Relaxed structures: Cd2SnSiAs4

In Cd2SnSiAs4, every Cd atom was replaced by Ca or Pb. Each began in the structure of Cd2SnSiAs4, and the atoms and the lattice relaxed within its symmetry.

Cd2SnSiAs4 (I-4), relaxed in BEEF-vdW (VASP):
{"group": "I-4", "cell": {"a": 6.14, "c": 11.713}, "sites": [["As", "8g", 0.2266, 0.2709, 0.3663], ["Cd", "2a", 0, 0, 0], ["Cd", "2d", 0, 0.5, 0.75], ["Si", "2c", 0, 0.5, 0.25], ["Sn", "2b", 0, 0, 0.5]]}

Ca2SnSiAs4 (I-4), unstable to distortion according to a learned potential, relaxed in PBEsol (our DFT code):
{"group": "I-4", "cell": {"a": 6.967, "c": 8.469}, "sites": [["As", "8g", 0.1964, 0.2666, 0.3623], ["Ca", "2a", 0, 0, 0], ["Ca", "2d", 0, 0.5, 0.75], ["Si", "2c", 0, 0.5, 0.25], ["Sn", "2b", 0, 0, 0.5]]}

Ca2SnSiAs4 (I-4), unstable to distortion according to a learned potential, relaxed in BEEF-vdW (VASP):
{"group": "I-4", "cell": {"a": 6.995, "c": 9.152}, "sites": [["As", "8g", 0.1961, 0.2688, 0.3643], ["Ca", "2a", 0, 0, 0], ["Ca", "2d", 0, 0.5, 0.75], ["Si", "2c", 0, 0.5, 0.25], ["Sn", "2b", 0, 0, 0.5]]}

Ca2SnSiAs4 (I-4), unstable to distortion according to a learned potential, relaxed in HSE06 (our DFT code):
{"group": "I-4", "cell": {"a": 6.923, "c": 8.975}, "sites": [["As", "8g", 0.1932, 0.2671, 0.3646], ["Ca", "2a", 0, 0, 0], ["Ca", "2d", 0, 0.5, 0.75], ["Si", "2c", 0, 0.5, 0.25], ["Sn", "2b", 0, 0, 0.5]]}

Ca2SnSiAs4 (I-4), unstable to distortion according to a learned potential, relaxed in HISS (our DFT code):
{"group": "I-4", "cell": {"a": 6.875, "c": 9.078}, "sites": [["As", "8g", 0.1916, 0.2669, 0.3652], ["Ca", "2a", 0, 0, 0], ["Ca", "2d", 0, 0.5, 0.75], ["Si", "2c", 0, 0.5, 0.25], ["Sn", "2b", 0, 0, 0.5]]}

Pb2SnSiAs4 (I-4), unstable to distortion according to a learned potential, relaxed in BEEF-vdW (VASP):
{"group": "I-4", "cell": {"a": 7.154, "c": 9.099}, "sites": [["As", "8g", 0.191, 0.2707, 0.3649], ["Pb", "2a", 0, 0, 0], ["Pb", "2d", 0, 0.5, 0.75], ["Si", "2c", 0, 0.5, 0.25], ["Sn", "2b", 0, 0, 0.5]]}

Pb2SnSiAs4 (I-4), unstable to distortion according to a learned potential, relaxed in HSE06 (our DFT code):
{"group": "I-4", "cell": {"a": 7.039, "c": 8.894}, "sites": [["As", "8g", 0.1907, 0.2683, 0.3649], ["Pb", "2a", 0, 0, 0], ["Pb", "2d", 0, 0.5, 0.75], ["Si", "2c", 0, 0.5, 0.25], ["Sn", "2b", 0, 0, 0.5]]}

Pb2SnSiAs4 (I-4), unstable to distortion according to a learned potential, relaxed in HISS (our DFT code):
{"group": "I-4", "cell": {"a": 6.984, "c": 8.97}, "sites": [["As", "8g", 0.1894, 0.2681, 0.3657], ["Pb", "2a", 0, 0, 0], ["Pb", "2d", 0, 0.5, 0.75], ["Si", "2c", 0, 0.5, 0.25], ["Sn", "2b", 0, 0, 0.5]]}

Pb2SnSiAs4 (I-4), held on the lattice of Cd2SnSiAs4, relaxed in r2SCAN (our DFT code):
{"group": "I-4", "cell": {"a": 6.025, "c": 11.505}, "sites": [["As", "8g", 0.1951, 0.269, 0.3655], ["Pb", "2a", 0, 0, 0], ["Pb", "2d", 0, 0.5, 0.75], ["Si", "2c", 0, 0.5, 0.25], ["Sn", "2b", 0, 0, 0.5]]}

Pb2SnSiAs4 (I-4), held on the lattice of Cd2SnSiAs4, relaxed in PBEsol (our DFT code):
{"group": "I-4", "cell": {"a": 5.984, "c": 11.501}, "sites": [["As", "8g", 0.1991, 0.2692, 0.3652], ["Pb", "2a", 0, 0, 0], ["Pb", "2d", 0, 0.5, 0.75], ["Si", "2c", 0, 0.5, 0.25], ["Sn", "2b", 0, 0, 0.5]]}

Pb2SnSiAs4 (I-4), held on the lattice of Cd2SnSiAs4, relaxed in BEEF-vdW (VASP):
{"group": "I-4", "cell": {"a": 6.14, "c": 11.714}, "sites": [["As", "8g", 0.1955, 0.2706, 0.3653], ["Pb", "2a", 0, 0, 0], ["Pb", "2d", 0, 0.5, 0.75], ["Si", "2c", 0, 0.5, 0.25], ["Sn", "2b", 0, 0, 0.5]]}

Pb2SnSiAs4 (I-4), held on the lattice of Cd2SnSiAs4, relaxed in HSE06 (our DFT code):
{"group": "I-4", "cell": {"a": 6.027, "c": 11.51}, "sites": [["As", "8g", 0.1948, 0.2684, 0.3657], ["Pb", "2a", 0, 0, 0], ["Pb", "2d", 0, 0.5, 0.75], ["Si", "2c", 0, 0.5, 0.25], ["Sn", "2b", 0, 0, 0.5]]}

Pb2SnSiAs4 (I-4), held on the lattice of Cd2SnSiAs4, relaxed in HISS (our DFT code):
{"group": "I-4", "cell": {"a": 5.989, "c": 11.443}, "sites": [["As", "8g", 0.1941, 0.2679, 0.3659], ["Pb", "2a", 0, 0, 0], ["Pb", "2d", 0, 0.5, 0.75], ["Si", "2c", 0, 0.5, 0.25], ["Sn", "2b", 0, 0, 0.5]]}
